Relaxed structures from a DFT study of SiMe3(NMe2) adsorbed on bare TiN(111), ending in Ti

They can include metastable forms and reference structures, such as a clean host or a free molecule. Learned potentials proposed many of the starting structures, and made any amorphous part.

A slab (C5H15N37O12SiTi48, net moment 8.6 μB), relaxed in r2SCAN+rVV10 with the first 48 atoms held:
118
Lattice="10.3475 0 0 -5.1737 8.9612 0 0 0 29" pbc="T T F"
O 1.725 0 5
O 6.898 0 5
O -0.862 1.494 5
O 4.311 1.494 5
O 1.725 2.987 5
O 6.898 2.987 5
O -0.862 4.481 5
O 4.311 4.481 5
O -3.449 5.974 5
O 1.725 5.974 5
O -0.862 7.468 5
O 4.311 7.468 5
Ti 3.449 0 5.95
Ti 8.623 0 5.95
Ti 0.862 1.494 5.95
Ti 6.036 1.494 5.95
Ti -1.725 2.987 5.95
Ti 3.449 2.987 5.95
Ti 0.862 4.481 5.95
Ti 6.036 4.481 5.95
Ti -1.725 5.974 5.95
Ti 3.449 5.974 5.95
Ti -4.311 7.468 5.95
Ti 0.862 7.468 5.95
N 0 0 7.17
N 5.174 0 7.17
N 2.587 1.494 7.17
N 7.761 1.494 7.17
N 0 2.987 7.17
N 5.174 2.987 7.17
N -2.587 4.481 7.17
N 2.587 4.481 7.17
N 0 5.974 7.17
N 5.174 5.974 7.17
N -2.587 7.468 7.17
N 2.587 7.468 7.17
Ti 1.725 0 8.389
Ti 6.898 0 8.389
Ti -0.862 1.494 8.389
Ti 4.311 1.494 8.389
Ti 1.725 2.987 8.389
Ti 6.898 2.987 8.389
Ti -0.862 4.481 8.389
Ti 4.311 4.481 8.389
Ti -3.449 5.974 8.389
Ti 1.725 5.974 8.389
Ti -0.862 7.468 8.389
Ti 4.311 7.468 8.389
N 8.63 0.002 9.626
N 0.865 1.492 9.629
N 6.035 1.493 9.626
N -1.724 2.993 9.624
N 3.449 2.986 9.625
N 0.861 4.487 9.625
N 6.039 4.487 9.629
N -1.726 5.982 9.635
N 3.456 5.978 9.626
N -4.304 7.471 9.637
N 0.86 7.471 9.628
N -1.726 8.959 9.635
Ti 5.167 0 10.871
Ti 2.592 1.49 10.869
Ti 7.763 1.493 10.855
Ti -0.001 2.987 10.857
Ti 5.173 2.989 10.856
Ti -2.582 4.486 10.868
Ti 2.589 4.483 10.855
Ti -0.006 5.975 10.871
Ti 5.181 5.986 10.876
Ti -2.588 7.47 10.91
Ti 2.584 7.469 10.858
Ti -5.168 8.95 10.876
N 6.897 0.007 12.069
N -0.86 1.495 12.069
N 4.312 1.495 12.084
N 1.73 2.993 12.064
N 6.903 2.988 12.065
N -0.86 4.486 12.084
N 4.313 4.488 12.069
N -3.447 5.984 12.109
N 1.724 5.976 12.069
N -0.865 7.471 12.105
N 4.327 7.473 12.095
N -3.448 8.959 12.109
Ti 8.613 0.01 13.192
Ti 0.862 1.524 13.181
Ti 6.047 1.513 13.195
Ti -1.717 2.987 13.196
Ti 3.456 3.005 13.197
Ti 0.876 4.48 13.195
Ti 6.036 4.467 13.181
Ti 3.439 5.984 13.191
Ti 0.885 7.477 13.187
Ti 3.455 0.025 13.271
Ti -1.718 5.964 13.267
Ti -4.305 7.476 13.336
H 2.752 0.721 15.225
H -2.412 5.267 15.225
H -0.848 6.195 15.359
H -0.854 8.761 15.355
H 4.236 6.279 15.844
N 5.985 7.473 15.755
C 3.37 0.052 15.88
H 5.746 5.358 15.944
C -1.798 5.938 15.882
H 4.231 8.658 15.85
H 0.563 0.625 15.952
C 5.253 6.283 16.252
C 5.249 8.657 16.257
Si -2.691 7.474 16.437
H 3.675 0.717 16.693
H -1.493 5.273 16.694
H 5.173 6.297 17.347
H 5.169 8.639 17.353
C -2.778 7.475 18.309
H -3.267 6.588 18.716
H -1.751 7.48 18.688
H -3.274 8.358 18.715

A slab (C5H15N37O12SiTi48, net moment 8.6 μB), relaxed in r2SCAN+rVV10 with the first 48 atoms held:
118
Lattice="10.3475 0 0 -5.1737 8.9612 0 0 0 29" pbc="T T F"
O 1.725 0 5
O 6.898 0 5
O -0.862 1.494 5
O 4.311 1.494 5
O 1.725 2.987 5
O 6.898 2.987 5
O -0.862 4.481 5
O 4.311 4.481 5
O -3.449 5.974 5
O 1.725 5.974 5
O -0.862 7.468 5
O 4.311 7.468 5
Ti 3.449 0 5.95
Ti 8.623 0 5.95
Ti 0.862 1.494 5.95
Ti 6.036 1.494 5.95
Ti -1.725 2.987 5.95
Ti 3.449 2.987 5.95
Ti 0.862 4.481 5.95
Ti 6.036 4.481 5.95
Ti -1.725 5.974 5.95
Ti 3.449 5.974 5.95
Ti -4.311 7.468 5.95
Ti 0.862 7.468 5.95
N 0 0 7.17
N 5.174 0 7.17
N 2.587 1.494 7.17
N 7.761 1.494 7.17
N 0 2.987 7.17
N 5.174 2.987 7.17
N -2.587 4.481 7.17
N 2.587 4.481 7.17
N 0 5.974 7.17
N 5.174 5.974 7.17
N -2.587 7.468 7.17
N 2.587 7.468 7.17
Ti 1.725 0 8.389
Ti 6.898 0 8.389
Ti -0.862 1.494 8.389
Ti 4.311 1.494 8.389
Ti 1.725 2.987 8.389
Ti 6.898 2.987 8.389
Ti -0.862 4.481 8.389
Ti 4.311 4.481 8.389
Ti -3.449 5.974 8.389
Ti 1.725 5.974 8.389
Ti -0.862 7.468 8.389
Ti 4.311 7.468 8.389
N 3.447 -0.001 9.627
N 8.628 0 9.628
N 0.862 1.492 9.627
N 6.036 1.501 9.625
N -1.725 2.994 9.624
N 3.452 2.993 9.629
N 0.869 4.484 9.625
N 6.035 4.488 9.635
N -1.727 5.979 9.628
N 3.456 5.977 9.635
N 0.868 7.471 9.624
N 6.035 7.465 9.638
Ti 5.172 0 10.855
Ti 2.59 1.498 10.858
Ti 7.763 1.496 10.856
Ti 0 2.986 10.855
Ti 5.178 2.995 10.871
Ti 2.591 4.488 10.871
Ti 7.755 4.479 10.868
Ti 0.001 5.977 10.856
Ti 5.176 5.979 10.909
Ti -2.599 7.469 10.877
Ti 2.588 7.462 10.868
Ti -5.167 8.952 10.877
N 6.897 0.003 12.065
N -0.857 1.497 12.069
N 4.317 1.499 12.069
N 1.726 2.995 12.069
N 6.9 2.994 12.084
N -0.859 4.482 12.065
N 4.317 4.49 12.106
N -3.451 5.982 12.108
N 1.729 5.979 12.084
N -0.863 7.474 12.069
N 4.319 7.47 12.108
N -3.453 8.954 12.094
Ti 3.461 0.022 13.193
Ti 8.611 0.025 13.18
Ti 0.875 1.515 13.192
Ti 6.048 1.493 13.194
Ti -1.711 2.991 13.197
Ti 3.446 2.981 13.19
Ti 0.856 4.491 13.194
Ti -1.698 5.977 13.18
Ti 0.859 7.482 13.197
Ti 6.055 4.481 13.268
Ti 3.439 5.99 13.268
Ti -4.308 7.474 13.339
H 7.006 4.747 15.232
H 3.183 6.942 15.229
H 5.429 3.847 15.379
H 3.206 5.126 15.365
H 0.732 0.684 15.84
N -4.282 7.534 15.757
H -2.38 8.462 15.846
C 6.124 4.547 15.895
C 3.456 6.077 15.887
H 4.352 8.797 15.944
H -2.328 6.694 15.957
C -2.888 7.582 16.258
C -4.947 8.763 16.251
Si 5.233 6.087 16.444
H 6.557 3.959 16.709
H 2.727 6.146 16.699
H -4.894 8.83 17.346
H -2.862 7.667 17.354
C 5.273 6.17 18.316
H 4.765 5.281 18.7
H 6.285 6.164 18.724
H 4.747 7.039 18.716

A slab (C5H15N37O12SiTi48, net moment 8.6 μB), relaxed in r2SCAN+rVV10 with the first 48 atoms held:
118
Lattice="10.3475 0 0 -5.1737 8.9612 0 0 0 29" pbc="T T F"
O 1.725 0 5
O 6.898 0 5
O -0.862 1.494 5
O 4.311 1.494 5
O 1.725 2.987 5
O 6.898 2.987 5
O -0.862 4.481 5
O 4.311 4.481 5
O -3.449 5.974 5
O 1.725 5.974 5
O -0.862 7.468 5
O 4.311 7.468 5
Ti 3.449 0 5.95
Ti 8.623 0 5.95
Ti 0.862 1.494 5.95
Ti 6.036 1.494 5.95
Ti -1.725 2.987 5.95
Ti 3.449 2.987 5.95
Ti 0.862 4.481 5.95
Ti 6.036 4.481 5.95
Ti -1.725 5.974 5.95
Ti 3.449 5.974 5.95
Ti -4.311 7.468 5.95
Ti 0.862 7.468 5.95
N 0 0 7.17
N 5.174 0 7.17
N 2.587 1.494 7.17
N 7.761 1.494 7.17
N 0 2.987 7.17
N 5.174 2.987 7.17
N -2.587 4.481 7.17
N 2.587 4.481 7.17
N 0 5.974 7.17
N 5.174 5.974 7.17
N -2.587 7.468 7.17
N 2.587 7.468 7.17
Ti 1.725 0 8.389
Ti 6.898 0 8.389
Ti -0.862 1.494 8.389
Ti 4.311 1.494 8.389
Ti 1.725 2.987 8.389
Ti 6.898 2.987 8.389
Ti -0.862 4.481 8.389
Ti 4.311 4.481 8.389
Ti -3.449 5.974 8.389
Ti 1.725 5.974 8.389
Ti -0.862 7.468 8.389
Ti 4.311 7.468 8.389
N 3.448 0 9.627
N 8.628 0 9.634
N 0.86 1.489 9.629
N 6.041 1.496 9.624
N -1.724 2.989 9.626
N 3.449 2.991 9.626
N 0.867 4.485 9.625
N 6.034 4.491 9.629
N -1.725 5.981 9.627
N 3.453 5.98 9.635
N -4.314 7.471 9.636
N 0.871 7.471 9.627
Ti 2.588 1.496 10.855
Ti 7.766 1.489 10.87
Ti 0.002 2.99 10.857
Ti 5.176 2.988 10.856
Ti -2.587 4.48 10.853
Ti 2.592 4.488 10.87
Ti -0.001 5.977 10.855
Ti 5.175 5.987 10.892
Ti -2.602 7.469 10.881
Ti 2.592 7.469 10.886
Ti -0.001 8.96 10.855
Ti 5.175 8.952 10.892
N 6.904 0.004 12.084
N -0.862 1.493 12.08
N 4.315 1.498 12.065
N 1.731 2.996 12.07
N 6.905 2.986 12.07
N -0.859 4.485 12.065
N 4.313 4.489 12.08
N -3.452 5.987 12.101
N 1.731 5.98 12.085
N -0.863 7.473 12.067
N 4.314 7.472 12.122
N -3.453 8.957 12.101
Ti 3.469 0.013 13.191
Ti 0.868 1.523 13.181
Ti 6.03 1.504 13.195
Ti -1.711 3.008 13.195
Ti 3.462 2.987 13.196
Ti 0.857 4.489 13.196
Ti 6.045 4.468 13.179
Ti -1.705 5.982 13.19
Ti 0.852 7.478 13.191
Ti 8.623 0.021 13.267
Ti 3.45 5.97 13.268
Ti -4.311 7.476 13.338
H 9.351 0.704 15.272
H 4.184 5.293 15.275
H 2.62 6.212 15.403
H 2.616 8.744 15.405
H -2.48 6.295 15.838
N -4.236 7.481 15.777
H -2.484 8.671 15.833
C 8.73 0.052 15.932
C 3.56 5.944 15.933
H 1.183 0.634 15.96
H 6.363 5.368 15.964
C -3.491 6.295 16.263
C -3.494 8.669 16.26
Si 4.454 7.48 16.492
H 8.422 0.72 16.741
H 3.251 5.278 16.742
H -3.391 6.311 17.357
H -3.391 8.656 17.354
C 4.564 7.481 18.361
H 5.065 6.596 18.759
H 3.544 7.48 18.754
H 5.063 8.367 18.759

A slab (C5H15N37O12SiTi48, net moment 8.8 μB), relaxed in r2SCAN+rVV10 with the first 48 atoms held:
118
Lattice="10.3475 0 0 -5.1737 8.9612 0 0 0 29" pbc="T T F"
O 1.725 0 5
O 6.898 0 5
O -0.862 1.494 5
O 4.311 1.494 5
O 1.725 2.987 5
O 6.898 2.987 5
O -0.862 4.481 5
O 4.311 4.481 5
O -3.449 5.974 5
O 1.725 5.974 5
O -0.862 7.468 5
O 4.311 7.468 5
Ti 3.449 0 5.95
Ti 8.623 0 5.95
Ti 0.862 1.494 5.95
Ti 6.036 1.494 5.95
Ti -1.725 2.987 5.95
Ti 3.449 2.987 5.95
Ti 0.862 4.481 5.95
Ti 6.036 4.481 5.95
Ti -1.725 5.974 5.95
Ti 3.449 5.974 5.95
Ti -4.311 7.468 5.95
Ti 0.862 7.468 5.95
N 0 0 7.17
N 5.174 0 7.17
N 2.587 1.494 7.17
N 7.761 1.494 7.17
N 0 2.987 7.17
N 5.174 2.987 7.17
N -2.587 4.481 7.17
N 2.587 4.481 7.17
N 0 5.974 7.17
N 5.174 5.974 7.17
N -2.587 7.468 7.17
N 2.587 7.468 7.17
Ti 1.725 0 8.389
Ti 6.898 0 8.389
Ti -0.862 1.494 8.389
Ti 4.311 1.494 8.389
Ti 1.725 2.987 8.389
Ti 6.898 2.987 8.389
Ti -0.862 4.481 8.389
Ti 4.311 4.481 8.389
Ti -3.449 5.974 8.389
Ti 1.725 5.974 8.389
Ti -0.862 7.468 8.389
Ti 4.311 7.468 8.389
N 3.448 0 9.628
N 8.628 0 9.632
N 0.862 1.491 9.629
N 6.039 1.496 9.624
N -1.724 2.991 9.625
N 3.449 2.991 9.628
N 0.867 4.485 9.626
N 6.035 4.49 9.629
N -1.725 5.981 9.629
N 3.454 5.979 9.634
N -4.312 7.47 9.635
N 0.869 7.47 9.627
Ti 5.175 -0.001 10.858
Ti 2.587 1.497 10.857
Ti 7.763 1.493 10.863
Ti 0.001 2.987 10.86
Ti 5.175 2.986 10.857
Ti -2.586 4.48 10.856
Ti 2.593 4.488 10.873
Ti -0.001 5.978 10.857
Ti 5.176 5.988 10.893
Ti -2.602 7.468 10.883
Ti 2.588 7.465 10.878
Ti -5.167 8.953 10.885
N 6.902 0.003 12.081
N -0.86 1.496 12.075
N 4.315 1.498 12.068
N 1.729 2.995 12.074
N 6.904 2.987 12.072
N -0.859 4.485 12.068
N 4.312 4.49 12.082
N -3.453 5.988 12.104
N 1.729 5.98 12.087
N -0.862 7.472 12.071
N 4.316 7.47 12.114
N -3.451 8.958 12.103
Ti 3.469 0.013 13.192
Ti 8.626 0.021 13.217
Ti 0.864 1.519 13.19
Ti 6.036 1.503 13.2
Ti -1.714 3.002 13.199
Ti 3.461 2.987 13.199
Ti 0.857 4.488 13.198
Ti 6.042 4.47 13.18
Ti -1.707 5.981 13.193
Ti 0.857 7.477 13.198
Ti 3.449 5.978 13.269
Ti -4.312 7.482 13.344
H 4.158 5.303 15.325
H 2.718 6.439 15.294
H 9.039 0.635 15.567
H -2.39 6.342 15.726
N -4.182 7.475 15.797
H -2.454 8.704 15.826
H 1.188 0.633 15.934
C 3.545 6.019 15.915
H 6.491 5.371 15.973
C -3.367 6.315 16.228
C -3.464 8.689 16.253
C 8.886 0.093 16.516
Si 4.563 7.404 16.636
H 3.043 5.407 16.668
H 2.634 8.935 16.652
H 9.249 0.779 17.288
H -3.177 6.338 17.309
H -3.356 8.706 17.347
C 4.828 7.025 18.451
H 5.173 6.003 18.622
H 5.525 7.708 18.94
H 3.864 7.131 18.959

A slab (C5H15N37O12SiTi48, net moment 2.6 μB), relaxed in r2SCAN+rVV10 with the first 48 atoms held:
118
Lattice="10.3475 0 0 -5.1737 8.9612 0 0 0 29" pbc="T T F"
O 1.725 0 5
O 6.898 0 5
O -0.862 1.494 5
O 4.311 1.494 5
O 1.725 2.987 5
O 6.898 2.987 5
O -0.862 4.481 5
O 4.311 4.481 5
O -3.449 5.974 5
O 1.725 5.974 5
O -0.862 7.468 5
O 4.311 7.468 5
Ti 3.449 0 5.95
Ti 8.623 0 5.95
Ti 0.862 1.494 5.95
Ti 6.036 1.494 5.95
Ti -1.725 2.987 5.95
Ti 3.449 2.987 5.95
Ti 0.862 4.481 5.95
Ti 6.036 4.481 5.95
Ti -1.725 5.974 5.95
Ti 3.449 5.974 5.95
Ti -4.311 7.468 5.95
Ti 0.862 7.468 5.95
N 0 0 7.17
N 5.174 0 7.17
N 2.587 1.494 7.17
N 7.761 1.494 7.17
N 0 2.987 7.17
N 5.174 2.987 7.17
N -2.587 4.481 7.17
N 2.587 4.481 7.17
N 0 5.974 7.17
N 5.174 5.974 7.17
N -2.587 7.468 7.17
N 2.587 7.468 7.17
Ti 1.725 0 8.389
Ti 6.898 0 8.389
Ti -0.862 1.494 8.389
Ti 4.311 1.494 8.389
Ti 1.725 2.987 8.389
Ti 6.898 2.987 8.389
Ti -0.862 4.481 8.389
Ti 4.311 4.481 8.389
Ti -3.449 5.974 8.389
Ti 1.725 5.974 8.389
Ti -0.862 7.468 8.389
Ti 4.311 7.468 8.389
N 3.446 0.006 9.635
N 8.624 0.005 9.63
N 0.867 1.5 9.628
N 6.043 1.492 9.632
N -1.713 2.995 9.63
N 3.458 2.984 9.632
N 0.864 4.492 9.632
N 6.039 4.475 9.627
N -1.731 5.981 9.631
N 3.442 5.971 9.626
N 0.856 7.47 9.629
N 6.025 7.47 9.629
Ti 2.575 7.469 10.848
Ti 0.008 0.018 10.872
Ti 5.172 -0.001 10.857
Ti 2.584 1.491 10.873
Ti 7.767 1.511 10.867
Ti 0.02 3.006 10.88
Ti 5.192 2.974 10.887
Ti 2.586 4.46 10.861
Ti 7.762 4.472 10.861
Ti -0.02 5.984 10.862
Ti 5.154 5.953 10.852
Ti -2.61 7.488 10.857
N 1.724 5.991 12.046
N 6.863 5.977 12.01
N 4.316 7.463 12.036
N 1.692 0 12.095
N -0.85 1.513 12.077
N 4.326 1.49 12.103
N 1.73 3 12.11
N 6.91 2.986 12.113
N -0.861 4.5 12.104
N 4.327 4.471 12.074
N -0.861 7.474 12.102
N 1.734 8.956 12.054
Ti 3.45 0.005 13.174
Ti 0.868 1.512 13.201
Ti -1.701 2.996 13.182
Ti 3.468 3.005 13.182
Ti 6.061 4.517 13.225
Ti -1.779 5.995 13.21
Ti 3.438 5.984 13.198
Ti 6.024 7.427 13.238
Ti 3.464 8.944 13.21
Ti 6.08 1.414 13.269
Ti 0.884 4.588 13.264
Ti 0.924 7.484 13.379
H -0.181 5.992 14.168
H -0.169 8.953 14.177
H 7.817 0.987 14.724
H 2.661 4.986 14.739
C 7.207 0 14.926
C 2.038 5.963 14.926
C 6.875 5.976 14.88
H 6.364 5.089 15.328
H -2.465 5.964 15.35
Si 3.107 7.464 15.289
H 6.374 6.849 15.358
H 6.62 0.317 15.79
H 1.434 5.646 15.779
H 9.196 0.574 16.913
N 3.732 7.457 16.892
H 3.712 5.364 17.064
H -4.91 8.601 17.416
C 4.339 8.645 17.459
H 5.229 6.123 17.575
C 4.135 6.237 17.563
H 4.046 8.761 18.509
H 3.79 6.238 18.603

The free adsorbate (C5H15NSi), relaxed in r2SCAN+rVV10:
22
C5H15NSi
Si 0.642 0.005 0.007
C 1.445 -1.52 -0.717
H 1.228 -1.617 -1.782
H 2.53 -1.456 -0.6
H 1.124 -2.438 -0.221
C 1.414 1.544 -0.72
H 2.5 1.501 -0.607
H 1.077 2.456 -0.224
H 1.193 1.638 -1.786
C 0.934 0.009 1.861
H 0.482 0.886 2.333
H 2.001 0.022 2.099
H 0.504 -0.877 2.334
C -1.827 -1.215 -0.205
N -1.042 -0.013 -0.406
C -1.847 1.182 -0.247
H -1.219 -2.105 -0.37
H -2.662 -1.247 -0.915
H -2.257 -1.279 0.808
H -1.256 2.075 -0.446
H -2.279 1.275 0.762
H -2.683 1.173 -0.957

A slab (C5H15N37O12SiTi48, net moment 6.3 μB), relaxed in rev-vdW-DF2 with the first 48 atoms held:
118
Lattice="10.362 0 0 -5.181 8.9737 0 0 0 29.0406" pbc="T T F"
O 1.727 0 5.007
O 6.908 0 5.007
O -0.863 1.496 5.007
O 4.317 1.496 5.007
O 1.727 2.991 5.007
O 6.908 2.991 5.007
O -0.863 4.487 5.007
O 4.317 4.487 5.007
O -3.454 5.982 5.007
O 1.727 5.982 5.007
O -0.863 7.479 5.007
O 4.317 7.479 5.007
Ti 3.454 0 5.958
Ti 8.635 0 5.958
Ti 0.863 1.496 5.958
Ti 6.045 1.496 5.958
Ti -1.727 2.991 5.958
Ti 3.454 2.991 5.958
Ti 0.863 4.487 5.958
Ti 6.045 4.487 5.958
Ti -1.727 5.982 5.958
Ti 3.454 5.982 5.958
Ti -4.317 7.479 5.958
Ti 0.863 7.479 5.958
N 0 0 7.18
N 5.181 0 7.18
N 2.591 1.496 7.18
N 7.772 1.496 7.18
N 0 2.991 7.18
N 5.181 2.991 7.18
N -2.591 4.487 7.18
N 2.591 4.487 7.18
N 0 5.982 7.18
N 5.181 5.982 7.18
N -2.591 7.479 7.18
N 2.591 7.479 7.18
Ti 1.727 0 8.401
Ti 6.908 0 8.401
Ti -0.863 1.496 8.401
Ti 4.317 1.496 8.401
Ti 1.727 2.991 8.401
Ti 6.908 2.991 8.401
Ti -0.863 4.487 8.401
Ti 4.317 4.487 8.401
Ti -3.454 5.982 8.401
Ti 1.727 5.982 8.401
Ti -0.863 7.479 8.401
Ti 4.317 7.479 8.401
N 8.642 0.002 9.637
N 0.866 1.494 9.639
N 6.043 1.494 9.636
N -1.728 2.998 9.635
N 3.453 2.989 9.636
N 0.862 4.494 9.635
N 6.046 4.493 9.639
N -1.729 5.992 9.645
N 3.461 5.986 9.637
N -4.309 7.481 9.648
N 0.862 7.481 9.639
N -1.729 8.969 9.645
Ti 5.174 0 10.884
Ti 2.595 1.491 10.882
Ti 7.774 1.496 10.866
Ti -0.003 2.994 10.867
Ti 5.178 2.99 10.867
Ti -2.586 4.495 10.882
Ti 2.593 4.489 10.866
Ti -0.007 5.985 10.883
Ti 5.189 5.994 10.89
Ti -2.591 7.48 10.925
Ti 2.592 7.479 10.869
Ti -5.173 8.964 10.89
N 6.909 0.004 12.092
N -0.862 1.497 12.092
N 4.318 1.498 12.111
N 1.73 2.996 12.088
N 6.911 2.993 12.089
N -0.861 4.491 12.112
N 4.318 4.492 12.091
N -3.452 5.994 12.142
N 1.728 5.985 12.092
N -0.867 7.481 12.135
N 4.331 7.482 12.124
N -3.453 8.969 12.14
Ti 8.624 0.014 13.197
Ti 0.859 1.525 13.187
Ti 6.058 1.51 13.201
Ti -1.723 2.988 13.2
Ti 3.458 3.009 13.201
Ti 0.879 4.487 13.2
Ti 6.04 4.471 13.187
Ti 3.444 5.985 13.198
Ti 0.886 7.485 13.195
Ti 3.464 0.025 13.269
Ti -1.716 5.969 13.268
Ti -4.321 7.484 13.338
H 2.752 0.729 15.195
H -2.418 5.263 15.196
H -0.839 6.201 15.338
H -0.845 8.772 15.336
N 5.982 7.478 15.748
H 4.226 6.276 15.829
H 4.217 8.666 15.832
C 3.374 0.054 15.861
H 0.55 0.628 15.942
H 5.749 5.351 15.927
C -1.8 5.942 15.862
C 5.251 6.282 16.241
C 5.24 8.665 16.248
Si -2.691 7.483 16.431
H 3.675 0.73 16.677
H -1.497 5.267 16.679
H 5.168 6.288 17.346
H 5.153 8.649 17.353
C -2.779 7.484 18.314
H -3.277 6.592 18.721
H -1.746 7.487 18.698
H -3.28 8.375 18.719

A slab (C5H15N37O12SiTi48, net moment 6.6 μB), relaxed in vdW-DF2 with the first 48 atoms held:
118
Lattice="10.6041 0 0 -5.3021 9.1834 0 0 0 29.7192" pbc="T T F"
O 1.768 0 5.124
O 7.069 0 5.124
O -0.883 1.531 5.124
O 4.418 1.531 5.124
O 1.768 3.061 5.124
O 7.069 3.061 5.124
O -0.883 4.592 5.124
O 4.418 4.592 5.124
O -3.535 6.122 5.124
O 1.768 6.122 5.124
O -0.883 7.653 5.124
O 4.418 7.653 5.124
Ti 3.534 0 6.098
Ti 8.837 0 6.098
Ti 0.883 1.531 6.098
Ti 6.186 1.531 6.098
Ti -1.768 3.061 6.098
Ti 3.534 3.061 6.098
Ti 0.883 4.592 6.098
Ti 6.186 4.592 6.098
Ti -1.768 6.122 6.098
Ti 3.534 6.122 6.098
Ti -4.418 7.653 6.098
Ti 0.883 7.653 6.098
N 0 0 7.348
N 5.302 0 7.348
N 2.651 1.531 7.348
N 7.953 1.531 7.348
N 0 3.061 7.348
N 5.302 3.061 7.348
N -2.651 4.592 7.348
N 2.651 4.592 7.348
N 0 6.122 7.348
N 5.302 6.122 7.348
N -2.651 7.653 7.348
N 2.651 7.653 7.348
Ti 1.768 0 8.597
Ti 7.069 0 8.597
Ti -0.883 1.531 8.597
Ti 4.418 1.531 8.597
Ti 1.768 3.061 8.597
Ti 7.069 3.061 8.597
Ti -0.883 4.592 8.597
Ti 4.418 4.592 8.597
Ti -3.535 6.122 8.597
Ti 1.768 6.122 8.597
Ti -0.883 7.653 8.597
Ti 4.418 7.653 8.597
N 8.843 0.001 9.862
N 0.884 1.528 9.863
N 6.186 1.532 9.858
N -1.766 3.065 9.859
N 3.536 3.063 9.859
N 0.884 4.595 9.858
N 6.187 4.599 9.863
N -1.769 6.128 9.864
N 3.54 6.126 9.863
N -4.416 7.655 9.87
N 0.884 7.655 9.861
N -1.769 9.182 9.863
Ti 5.3 0 11.127
Ti 2.656 1.536 11.123
Ti 7.956 1.531 11.124
Ti -0.001 3.06 11.124
Ti 5.301 3.063 11.123
Ti -2.646 4.589 11.126
Ti 2.654 4.593 11.124
Ti -0.004 6.124 11.13
Ti 2.645 7.653 11.124
Ti 5.31 6.138 11.152
Ti -2.665 7.652 11.159
Ti 5.309 9.169 11.153
N 7.068 0.003 12.383
N -0.88 1.531 12.385
N 4.42 1.534 12.384
N 1.77 3.067 12.38
N 7.072 3.062 12.382
N -0.882 4.596 12.389
N 4.422 4.597 12.385
N -3.537 6.133 12.412
N 1.767 6.126 12.384
N -0.887 7.655 12.39
N 4.43 7.657 12.414
N -3.538 9.178 12.408
Ti 3.539 0.012 13.517
Ti 8.827 0.012 13.51
Ti 0.892 1.55 13.506
Ti 6.189 1.54 13.518
Ti -1.762 3.067 13.518
Ti 3.539 3.067 13.519
Ti 0.89 4.596 13.517
Ti 6.192 4.586 13.505
Ti -1.763 6.126 13.532
Ti 3.525 6.126 13.51
Ti 0.888 7.662 13.52
Ti -4.41 7.66 13.69
H -1.465 6.46 16.101
H 4.172 6.439 16.17
H 4.139 8.825 16.225
H 3.12 0.471 16.32
H 0.297 0.59 16.541
N 5.905 7.651 16.48
H 5.631 5.525 16.581
C 5.074 6.439 16.792
C 5.069 8.858 16.802
H -2.56 5.285 16.858
C -2.037 6.232 17.01
C 2.99 0.138 17.355
Si -3.175 7.652 17.501
H 3.987 0.067 17.8
H -1.295 6.077 17.802
H 4.745 6.426 17.84
H 2.445 0.927 17.882
H 4.791 8.893 17.866
C -3.647 7.396 19.324
H 6.569 6.393 19.52
H -4.388 8.119 19.677
H -2.751 7.524 19.939
